Relaxed structures: P63/mmc BN(0001) on R-3m KErTe2(10-14)

8 cells of BN(0001) on 1 of KErTe2(10-14), with [1-100] along [1-210]; the film is strained by +2.2% and −4.2% in the plane and +0.1% along its normal. The learned potential PET-MAD placed the film on the substrate, for up to three pairs of terminations. DFT then relaxed up to 6 Å on each side of the interface, with the rest of the substrate held and the rest of the film rigid, and the same atoms of each slab alone.

The interface (48 B, 6 Er, 6 K, 48 N and 12 Te atoms), relaxed in r2SCAN+rVV10:
120
Lattice="4.4285 0 0 0 9.585 0 0 0 50.4" pbc="T T F"
Te 0.001 1.958 6.599
K 2.218 8.835 6.737
Te 4.427 6.11 6.993
Er 2.213 3.94 7.115
K 0 1.347 10.078
Te 2.212 4.013 10.087
Er 4.425 6.192 10.1
Te 2.212 8.303 10.265
Te 0 6.12 13.218
K 2.214 3.447 13.392
Er 2.214 8.239 13.392
Te 0 0.774 13.567
Te 2.214 8.166 16.462
Er 0 0.7 16.636
K 0 5.493 16.636
Te 2.214 2.82 16.811
Te 0.004 0.644 19.747
Er 2.219 2.726 19.896
Te 0.005 4.885 19.94
K 2.219 7.589 19.978
Er 0.01 4.92 22.872
Te 2.224 2.793 22.98
K 0.027 0.069 23.438
Te 2.225 6.872 23.457
N 1.975 0.529 26.521
N 4.187 1.754 26.535
B 3.436 0.535 26.585
B 1.224 1.754 26.584
N 1.973 2.952 26.81
B 3.434 2.951 26.793
B 1.227 8.921 26.807
N 4.19 8.916 26.76
B 1.224 4.137 27.101
N 4.187 4.134 27.087
B 3.436 7.743 27.112
N 1.976 7.761 27.172
B 3.434 5.336 27.307
B 1.225 6.551 27.333
N 1.974 5.329 27.364
N 4.191 6.554 27.377
N 1.073 1.035 29.96
B 4.04 1.039 30.012
N 3.288 2.256 30.022
B 1.827 2.249 30.056
B 1.824 9.421 30.171
N 3.286 9.417 30.15
N 1.073 3.443 30.273
B 4.04 3.444 30.278
B 4.039 8.237 30.441
B 1.826 4.631 30.529
N 1.071 8.243 30.46
N 3.287 4.626 30.55
N 1.072 5.831 30.712
B 4.04 5.834 30.685
B 1.825 7.044 30.65
N 3.284 7.048 30.681
B 1.185 1.042 33.745
N 4.156 1.042 33.744
N 1.942 2.24 33.744
B 3.399 2.24 33.745
B 1.185 3.438 33.745
N 4.156 3.438 33.744
N 1.942 4.636 33.744
B 3.399 4.636 33.745
B 1.185 5.835 33.745
N 4.156 5.835 33.744
N 1.942 7.033 33.744
B 3.399 7.033 33.745
B 1.185 8.231 33.745
N 4.156 8.231 33.744
N 1.942 9.429 33.744
B 3.399 9.429 33.745
N 1.178 1.031 36.979
B 4.15 1.031 36.978
B 1.936 2.229 36.978
N 3.392 2.229 36.979
N 1.178 3.427 36.979
B 4.15 3.427 36.978
B 1.936 4.625 36.978
N 3.392 4.625 36.979
N 1.178 5.823 36.979
B 4.15 5.823 36.978
B 1.936 7.021 36.978
N 3.392 7.021 36.979
N 1.178 8.22 36.979
B 4.15 8.22 36.978
B 1.936 9.418 36.978
N 3.392 9.418 36.979
B 1.197 1.025 40.301
N 4.168 1.025 40.302
N 1.954 2.223 40.302
B 3.411 2.223 40.301
B 1.197 3.421 40.301
N 4.168 3.421 40.302
N 1.954 4.619 40.302
B 3.411 4.619 40.301
B 1.197 5.817 40.301
N 4.168 5.817 40.302
N 1.954 7.015 40.302
B 3.411 7.015 40.301
B 1.197 8.213 40.301
N 4.168 8.213 40.302
N 1.954 9.412 40.302
B 3.411 9.412 40.301
N 1.147 1.026 43.643
B 4.119 1.027 43.643
B 1.905 2.225 43.643
N 3.362 2.225 43.643
N 1.147 3.423 43.643
B 4.119 3.423 43.643
B 1.905 4.621 43.643
N 3.362 4.621 43.643
N 1.147 5.819 43.643
B 4.119 5.819 43.643
B 1.905 7.017 43.643
N 3.362 7.017 43.643
N 1.147 8.215 43.643
B 4.119 8.215 43.643
B 1.905 9.414 43.643
N 3.362 9.413 43.643

The strained slab of P63/mmc BN(0001) alone (48 B and 48 N atoms), relaxed in r2SCAN+rVV10:
96
Lattice="4.4285 0 0 0 9.585 0 0 0 30.72" pbc="T T F"
N 1.882 0.625 6.753
B 3.343 0.628 6.804
N 4.095 1.849 6.822
B 1.129 1.841 6.863
B 1.129 9.011 6.981
N 4.095 9.001 6.952
N 1.881 3.037 7.109
B 3.345 3.033 7.12
N 1.88 7.832 7.3
B 3.344 7.83 7.29
B 1.129 4.216 7.422
N 4.095 4.212 7.443
B 1.128 6.637 7.547
N 1.88 5.419 7.647
B 3.342 5.422 7.6
N 4.094 6.644 7.59
N 1.085 1.037 10.231
B 4.053 1.038 10.281
B 1.838 2.25 10.347
N 3.3 2.256 10.314
B 1.838 9.42 10.43
N 3.3 9.414 10.405
N 1.086 3.442 10.584
B 4.052 3.443 10.585
N 1.084 8.24 10.719
B 4.051 8.235 10.705
B 1.837 4.63 10.847
N 3.299 4.624 10.874
B 1.838 7.044 10.937
N 1.084 5.831 11.031
B 4.052 5.835 10.994
N 3.298 7.05 10.973
B 1.139 1.056 14.099
N 4.111 1.056 14.098
N 1.896 2.254 14.098
B 3.353 2.254 14.099
B 1.139 3.452 14.099
N 4.111 3.452 14.098
N 1.896 4.65 14.098
B 3.353 4.65 14.099
B 1.139 5.848 14.099
N 4.111 5.848 14.098
N 1.896 7.046 14.098
B 3.353 7.046 14.099
B 1.139 8.245 14.099
N 4.111 8.245 14.098
N 1.896 9.443 14.098
B 3.353 9.443 14.099
N 1.132 1.044 17.333
B 4.104 1.044 17.331
B 1.89 2.243 17.331
N 3.346 2.243 17.333
N 1.132 3.441 17.333
B 4.104 3.441 17.331
B 1.89 4.639 17.331
N 3.346 4.639 17.333
N 1.132 5.837 17.333
B 4.104 5.837 17.331
B 1.89 7.035 17.331
N 3.346 7.035 17.333
N 1.132 8.233 17.333
B 4.104 8.233 17.331
B 1.89 9.431 17.331
N 3.346 9.431 17.333
B 1.151 1.038 20.654
N 4.122 1.038 20.655
N 1.908 2.236 20.655
B 3.365 2.236 20.654
B 1.151 3.434 20.654
N 4.122 3.435 20.655
N 1.908 4.633 20.655
B 3.365 4.633 20.654
B 1.151 5.831 20.654
N 4.122 5.831 20.655
N 1.908 7.029 20.655
B 3.365 7.029 20.654
B 1.151 8.227 20.654
N 4.122 8.227 20.655
N 1.908 9.425 20.655
B 3.365 9.425 20.654
N 1.101 1.04 23.997
B 4.073 1.04 23.997
B 1.859 2.239 23.997
N 3.316 2.238 23.997
N 1.101 3.437 23.997
B 4.073 3.437 23.997
B 1.859 4.635 23.997
N 3.316 4.635 23.997
N 1.101 5.833 23.997
B 4.073 5.833 23.997
B 1.859 7.031 23.997
N 3.316 7.031 23.997
N 1.101 8.229 23.997
B 4.073 8.229 23.997
B 1.859 9.427 23.997
N 3.316 9.427 23.997
